Relaxed structures: amorphous Hf76Ta19Si5 oxide

A learned potential made each cell by melting and quenching, and DFT then relaxed it at 0 K.

A cell of the glass, with its volume free (Hf24O67Si2Ta6), relaxed in r2SCAN+rVV10:
99
Lattice="10.6252 0 0 0 10.6252 0 0 0 10.6252" pbc="T T T"
O 8.746 9.42 0.107
Hf 6.015 5.862 0.229
O 6.141 7.934 0.197
O 4.44 0.039 0.36
O 7.986 1.274 0.431
O 0.451 6.038 0.411
Hf 4.247 8.568 0.438
O 2.17 8.3 0.601
Hf 3.076 1.734 0.669
O 4.127 6.437 0.8
O 10.501 0.672 0.868
Hf 2.495 5.087 1.077
Hf 6.035 1.003 1.175
Hf 8.575 3.19 1.2
O 8.746 5.243 1.316
O 1.746 2.898 1.763
O 2.122 0.441 1.927
O 4.591 2.122 2.012
O 6.184 5.016 2.062
O 0.017 8.21 2.322
Hf 10.081 6.287 2.376
O 3.902 9.118 2.366
Ta 0.447 1.546 2.547
O 7.027 2.559 2.49
Hf 1.876 9.118 2.487
O 9.962 3.104 2.592
O 3.546 4.545 2.703
O 1.176 5.41 2.737
O 8.249 7.724 2.816
O 8.997 0.743 2.882
O 6.357 10.537 3.005
Hf 9.213 9.386 3.425
Hf 5.119 3.578 3.453
Hf 6.84 6.346 3.47
O 5.5 7.648 3.5
O 0.461 10.295 3.583
Ta 7.612 1.481 4.126
Hf 5.001 9.441 4.13
Hf 1.948 4.04 4.165
O 9.002 5.725 4.188
O 1.233 1.945 4.274
O 2.228 8.454 4.394
O 3.579 0.222 4.689
O 5.862 2.025 4.77
O 5.88 5.04 4.768
O 3.644 3.135 4.9
O 8.444 2.815 5.042
O 2.572 5.835 4.966
O 9.769 8.246 5.079
O 8.252 10.579 5.146
Hf 1.617 0.09 5.286
Si 8.89 6.896 5.346
O 0.433 4.297 5.375
O 7.287 7.105 5.469
Ta 2.773 7.306 6.005
O 4.572 8.041 6.006
O 5.749 10.26 6.003
Hf 4.362 1.558 6.131
Hf 9.43 4.144 6.333
O 10.588 10.373 6.468
Hf 5.966 5.945 6.684
O 9.514 6.367 6.699
O 2.167 9.237 6.676
O 2.32 1.237 6.797
Hf 8.798 0.545 7.123
O 9.95 2.253 7.058
O 3.94 5.832 7.171
Hf 10.537 8.429 7.21
O 7.266 4.561 7.265
O 1.475 7.013 7.447
O 4.705 3.123 7.604
Ta 5.334 9.31 7.644
O 7.239 1.788 7.668
O 8.714 9.169 7.695
O 4.37 0.406 7.901
O 6.294 7.571 7.916
O 1.938 3.583 8.019
O 10.107 4.413 8.246
Hf 2.464 10.466 8.337
Ta 3.428 4.487 8.537
Ta 6.433 3.133 8.686
Hf 0.325 2.57 8.794
O 0.889 9.254 8.889
O 6.57 9.906 8.892
O 3.785 8.813 8.953
O 9.636 0.82 9.069
O 9.923 7.282 9.088
O 5.359 4.926 9.207
Hf 7.815 8.299 9.342
O 1.91 1.327 9.606
O 2.554 5.857 9.586
Hf 1.272 7.402 9.631
Hf 9.416 5.333 9.842
O 7.703 6.355 9.796
O 7.694 3.893 10.005
O 5.677 2.201 10.129
O 3.282 3.654 10.443
O 10.166 3.34 10.49
Si 9.24 0.312 10.571

A cell of the glass, with its volume free (Hf25O67SiTa6), relaxed in r2SCAN+rVV10:
99
Lattice="10.6874 0 0 0 10.6874 0 0 0 10.6874" pbc="T T T"
O 7.28 0.476 0.013
O 1.442 6.67 0.051
O 9.282 6.023 0.174
O 0.487 10.163 0.227
O 8.074 8.436 0.401
Hf 3.132 5.501 0.471
Hf 8.897 3.927 0.765
O 6.841 6.174 0.895
O 1.639 1.615 1.008
O 4.819 1.707 1.016
O 0.134 3.512 1.007
O 5.23 9.569 0.981
O 6.81 3.629 1.447
Hf 3.365 0.585 1.492
O 2.274 9.309 1.579
O 9.175 10.291 1.579
Hf 7.116 9.931 1.749
Si 6.257 5.046 1.945
O 8.837 2.256 1.989
O 2.312 4.516 2.01
O 4.676 5.133 2.088
Hf 8.738 7.001 2.126
O 3.011 6.947 2.236
O 10.432 8.043 2.19
Ta 0.312 9.815 2.166
O 9.222 5.043 2.443
Hf 1.242 2.99 2.655
O 7.365 8.285 2.933
O 2.844 1.849 3.077
O 6.963 5.545 3.342
Ta 3.175 8.471 3.329
O 3.926 10.326 3.301
O 7.27 0.38 3.352
O 10.61 0.577 3.427
Ta 8.738 1.499 3.682
Hf 3.419 5.48 3.724
O 4.955 8.01 3.749
O 1.419 9.404 3.806
O 10.337 3.124 4.045
O 8.863 6.793 4.326
O 2.075 4.169 4.441
Hf 8.786 4.611 4.392
O 7.829 2.836 4.638
Hf 6.635 7.233 4.584
O 2.622 7.158 4.743
Hf 3.484 1.012 4.79
O 5.075 2.101 4.799
O 5.022 5.676 4.977
O 1.51 1.677 5.349
Hf 0.558 10.413 5.408
O 9.333 0.527 5.541
O 10.403 5.158 5.596
Ta 0.866 3.494 5.855
O 0.215 8.454 5.991
O 2.635 9.883 5.994
O 7.762 5.254 6.162
O 7.974 8.264 6.208
O 6.392 0.094 6.31
Hf 9.602 6.961 6.316
O 5.655 7.81 6.401
Hf 5.736 2.046 6.656
Hf 2.135 7.66 6.712
O 3.783 1.39 6.849
O 10.01 2.989 6.999
Hf 5.248 5.838 7
O 4.904 3.879 7.108
O 2.071 3.837 7.165
Ta 6.667 9.269 7.287
O 0.596 0.273 7.419
Hf 9.316 1.084 7.484
O 7.623 2.331 7.474
O 3.478 6.406 7.522
O 0.736 6.496 7.541
Hf 2.736 0.091 7.963
Hf 8.31 4.19 7.972
O 4.777 9.813 8.138
O 8.288 10.071 8.249
O 9.035 6.26 8.278
O 2.18 8.805 8.36
O 6.613 5.617 8.518
Hf 3.545 3.403 8.592
O 5.193 2.029 8.844
O 2.324 1.804 9.031
O 6.418 8.303 9.12
O 9.993 4.03 9.341
Hf 0.166 5.907 9.391
O 9.865 1.261 9.507
O 10.387 8.26 9.568
O 7.629 3.618 9.814
O 1.873 4.364 9.766
Hf 7.633 6.773 9.803
Ta 4.748 9.009 9.938
Hf 0.741 2.521 10.042
O 4.419 4.393 10.091
O 3.209 10.256 10.102
Hf 9.259 9.957 10.16
O 3.793 7.481 10.291
Hf 1.628 8.601 10.274
Hf 6.258 2.216 10.494

A cell of the glass, with its volume free (Hf24O67Si2Ta6), relaxed in r2SCAN+rVV10:
99
Lattice="10.9388 0 0 0 10.9388 0 0 0 10.9388" pbc="T T T"
O 8.543 9.541 0.148
O 8.35 3.473 0.339
O 4.991 5.546 0.357
O 6.096 10.001 0.433
O 4.06 1.569 0.696
Si 7.403 2.237 0.767
Hf 10.069 10.87 0.788
O 0.154 5.628 0.899
Hf 10.24 3.658 1.047
Ta 7.274 8.37 1.198
O 1.052 10.179 1.208
O 8.143 0.986 1.557
O 10.688 1.747 1.582
O 6.309 2.712 1.86
O 2.807 6.967 1.854
O 5.517 7.807 1.91
Ta 2.222 8.888 1.934
O 3.877 9.997 1.925
O 3.896 3.94 1.965
O 8.578 7.457 2.187
Hf 4.577 5.927 2.278
O 0.827 3.937 2.463
O 9.694 9.896 2.545
O 0.638 7.929 2.63
Hf 1.248 5.906 2.713
Hf 4.264 2.02 2.764
O 9.098 3.744 3.018
O 7.006 9.581 2.963
O 6.209 5.323 3.307
O 2.485 1.595 3.412
Hf 8.252 0.15 3.457
Hf 0.663 2.195 3.453
Hf 5.038 9.259 3.456
Hf 7.109 3.513 3.65
Hf 9.78 8.147 3.702
O 5.071 0.361 3.819
O 2.813 9.064 3.898
O 2.801 5.429 4.019
O 10.662 6.172 4.053
O 10.159 0.931 4.158
O 5.266 2.88 4.331
O 5.009 7.413 4.34
O 7.513 1.661 4.531
Hf 9.803 4.601 4.926
O 8.262 7.342 4.98
O 8.839 9.843 5.021
O 0.239 3.244 5.067
Hf 6.475 6.285 5.175
O 0.218 8.972 5.229
O 7.754 4.566 5.275
Hf 5.711 1.225 5.637
Hf 10.546 10.854 5.779
Ta 3.249 5.53 5.88
Hf 2.161 9.088 5.874
O 6.225 10.107 5.987
O 1.528 0.194 6.104
O 5.038 5.241 6.223
O 2.834 7.26 6.328
O 4.021 1.789 6.458
Hf 7.927 8.793 6.499
O 10.063 5.099 6.822
O 6.354 7.6 6.765
O 3.639 10.025 6.92
O 2.267 4.548 7.083
O 6.651 1.955 7.298
O 9.6 0.419 7.437
Hf 2.751 1.037 7.648
O 9.227 7.67 7.622
Hf 5.249 9.176 7.736
O 0.91 2.057 7.912
O 1.316 8.988 7.919
Ta 9.281 5.968 8.265
O 7.334 9.484 8.327
O 9.03 3.075 8.363
O 7.45 5.326 8.408
Hf 7.026 3.185 8.67
Ta 10.168 1.659 8.798
O 4.668 7.616 8.832
Hf 1.562 3.89 8.887
O 3.117 2.571 9.122
O 0.332 5.698 9.064
O 5.268 10.678 9.123
O 5.359 4.141 9.296
O 2.725 10.865 9.408
Hf 5.78 6.194 9.55
Ta 1.397 9.443 9.672
O 0.112 10.843 9.814
Hf 7.266 10.678 9.879
O 8.955 0.956 10.141
O 0.046 3.052 10.149
O 9.262 6.34 10.193
O 6.636 1.831 10.288
O 2.472 4.667 10.45
Si 10.845 6.466 10.473
O 6.952 7.318 10.635
O 0.474 7.957 10.554
Hf 4.036 3.583 10.791
O 2.905 8.912 10.912
Hf 4.178 10.623 10.889

A cell of the glass, with its volume free (Hf24O67Si2Ta6), relaxed in r2SCAN+rVV10:
99
Lattice="10.7747 0 0 0 10.7747 0 0 0 10.7747" pbc="T T T"
Hf 3.379 6.793 0.007
O 8.921 10.402 0.113
O 0.762 0.04 0.376
O 6.233 5.15 0.45
Hf 1.119 8.877 0.51
Si 3.182 3.382 0.619
O 7.281 2.395 0.887
O 4.674 2.876 1.04
O 10.077 2.125 1.071
O 8.049 7.877 1.058
O 1.639 6.884 1.168
O 9.161 4.706 1.328
O 4.685 7.384 1.521
O 1.894 3.484 1.629
Hf 0.33 4.995 1.594
O 5.217 9.971 1.697
O 10.477 8.98 1.878
Hf 9.828 0.242 1.951
Hf 8.576 3.184 2.344
Hf 5.884 5.858 2.287
O 10.267 6.514 2.643
O 4.31 4.772 2.742
O 2.294 9.008 2.726
O 8.279 9.882 2.814
O 3.157 1.474 2.882
O 6.637 3.85 2.981
Hf 8.899 7.957 2.956
Hf 4.689 2.649 3.108
Hf 4.374 8.938 3.123
O 0.6 0.673 3.24
Hf 1.198 7.354 3.325
O 8.659 1.408 3.377
O 10.634 3.668 3.411
O 1.829 5.452 3.361
O 7.362 6.643 3.394
Hf 1.65 2.507 3.761
O 4.801 7.06 4.028
O 10.701 8.719 4.261
O 6.112 1.812 4.452
O 3.455 3.37 4.537
O 8.495 4.143 4.547
O 5.942 9.401 4.473
Hf 7.639 10.748 4.487
Hf 3.456 5.476 4.585
Hf 1.511 10.167 4.597
O 3.516 9.951 4.762
O 2.32 7.348 5.023
O 8.272 8.429 4.97
Ta 6.778 3.578 5.06
Hf 6.599 7.285 5.239
O 5.696 5.063 5.264
O 10.288 6.357 5.285
O 1.626 1.248 5.448
Ta 10.252 4.503 5.37
O 1.255 3.913 5.607
O 9.239 10.638 5.835
Hf 10.018 8.312 6.203
O 9.951 2.631 6.26
Hf 4.817 9.989 6.347
O 1.014 9.282 6.393
O 3.422 5.798 6.619
O 6.885 10.589 6.582
O 7.28 3.03 6.77
O 7.629 6.531 6.771
O 4.342 1.02 6.877
O 5.739 8.111 6.937
Hf 1.112 2.285 7.076
Hf 2.304 7.604 7.083
Si 8.373 10.555 7.247
O 9.718 4.77 7.428
O 3.471 9.09 7.493
O 0.322 7.149 7.591
O 2.73 3.258 7.792
Ta 8.832 2.934 7.919
O 8.952 9.167 7.895
O 8.565 1.052 8.222
Hf 3.794 4.84 8.339
O 5.731 5.386 8.308
Ta 6.582 7.05 8.359
O 1.679 0.944 8.499
Hf 3.714 1.438 8.658
O 10.599 2.66 8.77
O 2.626 6.494 8.88
Hf 10.193 6.069 9.003
O 5.004 3.027 9.157
O 8.307 6.753 9.308
O 7.909 3.727 9.364
O 6.87 8.921 9.476
O 4.807 0.154 9.641
O 5.037 7.373 9.698
O 10.505 7.995 10.063
O 0.378 5.002 10.331
Ta 8.619 8.702 10.277
Hf 0.688 1.807 10.354
O 2.637 2.246 10.392
Ta 6.363 3.464 10.48
O 3.412 4.751 10.538
O 3.04 8.826 10.63
Hf 5.101 9.309 10.605

A cell of the glass, with its volume free (Hf25O67SiTa6), relaxed in r2SCAN+rVV10:
99
Lattice="10.9123 0 0 0 10.9123 0 0 0 10.9123" pbc="T T T"
O 8.747 6.239 -0.001
Hf 2.655 2.077 0.308
O 0.48 5.719 0.395
Hf 2.506 9.434 0.402
O 8.747 3.273 0.558
O 9.701 0.899 0.848
Hf 10.253 7.383 0.843
O 2.141 4.029 0.928
O 3.482 7.594 0.879
O 4.606 10.02 0.94
O 2.052 0.341 1.21
O 6.013 4.494 1.234
O 0.895 8.518 1.209
Hf 5.231 0.78 1.647
O 7.079 0.167 1.733
O 5.831 7.734 1.944
O 8.75 8.259 1.891
Ta 7.191 9.166 2.018
Ta 1.185 5.073 2.227
O 3.576 2.095 2.267
Hf 9.731 2.183 2.327
O 10.492 4.116 2.708
Si 6.144 4.679 2.826
O 10.655 6.589 2.818
O 2.192 6.578 2.876
Hf 4.015 7.406 2.891
O 2.687 9.267 2.889
O 0.444 1.408 3.102
Hf 2.358 0.429 3.24
O 7.623 5.167 3.21
O 4.732 5.397 3.314
Hf 0.882 8.378 3.373
O 10.293 9.62 3.421
O 4.615 0.098 3.565
O 5.877 3.182 3.585
O 2.173 4.145 3.606
O 8.661 1.466 3.874
O 6.812 9.418 3.857
Ta 3.812 3.38 4.004
Hf 9.411 5.552 4.183
O 4.591 8.186 4.644
Hf 10.172 0.181 4.671
O 2.973 1.78 4.696
O 8.725 7.195 4.912
O 1.354 10.735 4.896
O 9.058 3.764 5.054
Ta 5.48 10.139 5.105
O 1.088 7.816 5.163
Hf 7.363 2.704 5.257
O 6.323 0.956 5.648
O 4.074 3.792 5.742
O 10.763 1.765 5.888
O 10.68 5.358 5.952
O 2.833 6.021 6.119
O 6.73 4.408 6.23
O 9.273 10.219 6.243
Hf 1.788 1.362 6.312
O 6.808 9.588 6.403
Hf 8.199 8.088 6.541
Hf 4.127 7.495 6.56
O 4.221 9.712 6.561
Hf 10.278 3.491 6.741
O 6.221 7.142 6.707
Hf 0.98 6.844 6.821
O 8.357 2.17 6.92
O 1.492 3.288 6.924
Hf 7.749 0.256 7.406
O 3.528 1.153 7.439
O 10.324 8.03 7.411
Hf 3.186 4.429 7.5
O 2.441 8.164 7.531
O 1.098 10.801 7.543
Ta 6.417 5.396 7.765
O 4.53 5.948 7.988
O 8.146 6.519 7.979
O 5.007 3.487 8.147
Hf 2.894 10.058 8.233
O 1.581 5.535 8.415
O 8.219 9.286 8.37
Hf 10.514 9.692 8.524
O 6.182 0.81 8.629
O 9.404 0.537 8.799
O 10.292 3.638 8.823
Ta 4.65 1.813 8.913
O 7.322 4.198 9.024
O 2.812 3.341 9.407
Hf 8.058 7.746 9.636
O 3.994 8.95 9.559
O 1.353 9.522 9.652
O 3.161 0.607 9.781
Hf 1.046 4.331 9.889
O 6.294 6.533 9.906
Hf 9.704 1.98 10.146
O 9.897 8.475 10.123
O 0.679 2.36 10.62
Hf 5.164 7.994 10.793
O 4.845 2.004 10.899
Hf 7.499 4.724 10.865
O 6.956 8.952 10.876

A cell of the glass, with its volume free (Hf24O67Si2Ta6), relaxed in r2SCAN+rVV10:
99
Lattice="10.6135 0 0 0 10.6135 0 0 0 10.6135" pbc="T T T"
O 4.953 2.532 0.012
Ta 9.983 3.897 0.032
O 8.275 3.257 0.179
Hf 2.997 3.219 0.404
O 2.452 9.875 0.41
Hf 4.391 8.759 0.666
O 8.48 7.54 0.753
O 2.909 7.197 0.891
Hf 9.075 9.619 0.935
Hf 6.745 2.293 0.975
O 10.004 5.491 0.978
Hf 6.59 6.416 0.997
O 5.713 0.512 1.517
O 10.584 2.908 1.539
O 6.327 4.23 1.542
O 8.462 0.928 1.602
O 0.609 7.68 1.666
O 6.094 8.332 1.741
O 2.836 1.727 1.845
O 2.662 4.384 2.01
O 0.201 10.485 1.975
Ta 9.501 6.749 2.398
Hf 2.16 10.452 2.44
Hf 2.079 6.234 2.495
O 5.09 6.195 2.495
O 3.759 9.11 2.587
Hf 9.948 1.569 2.809
O 7.822 5.978 2.793
Si 5.808 0.726 3.082
O 9.118 8.608 3.069
O 6.607 2.213 3.184
Hf 6.14 4.697 3.477
O 0.243 5.866 3.469
Hf 5.217 7.918 3.579
O 4.329 0.913 3.779
O 1.242 1.381 3.825
Hf 2.996 2.589 3.801
O 6.356 10.138 4.032
O 9.554 3.14 4.176
O 4.508 3.833 4.229
O 2.984 6.807 4.174
O 8.64 0.837 4.352
O 1.84 9.529 4.375
O 7.009 7.899 4.667
Hf 8.399 9.451 4.75
O 2.111 4.184 4.813
O 7.329 4.198 4.96
O 5.455 6.181 5.045
Ta 7.781 2.43 5.167
O 4.44 8.704 5.286
Hf 0.221 4.106 5.39
O 3.095 1.62 5.679
Hf 2.52 8.156 5.691
Hf 4.756 0.166 5.781
Hf 1.345 0.474 5.764
O 6.261 1.56 5.807
Hf 3.867 5.132 5.763
O 10.195 10.069 5.783
O 10.173 5.828 6.128
O 0.448 2.229 6.292
Ta 6.459 7.532 6.509
O 8.49 8.456 6.518
O 6.148 9.506 6.798
O 2.968 9.916 6.757
O 8.48 2.757 6.922
O 2.507 6.292 6.856
O 0.922 8.127 7.03
O 4.6 3.933 7.097
O 7.492 5.966 7.052
O 1.126 4.279 7.41
O 4.876 6.816 7.419
Ta 0.574 6.173 7.695
Hf 9.96 9.341 7.7
O 4.769 0.811 7.806
O 8.51 0.265 7.907
O 1.07 0.328 7.98
Si 8.435 1.857 8.266
Hf 1.049 2.443 8.256
Hf 4.892 2.713 8.594
O 9.866 7.455 8.61
O 7.111 8.045 8.573
Ta 8.184 6.39 8.72
Hf 6.59 10.134 8.711
Hf 3.122 10.438 8.74
O 6.92 1.915 8.947
O 9.713 5.078 8.88
Hf 3.714 6.423 9.019
O 2.924 1.921 9.097
O 9.8 2.265 9.078
O 2.961 8.418 9.1
O 1.59 6.353 9.399
O 3.829 4.491 9.579
O 4.882 10.001 9.768
O 7.143 5.471 9.907
O 1.231 3.515 10.033
O 10.398 9.449 9.983
O 5.121 7.086 10.306
O 7.658 10.032 10.308
Hf 1.31 8.132 10.429
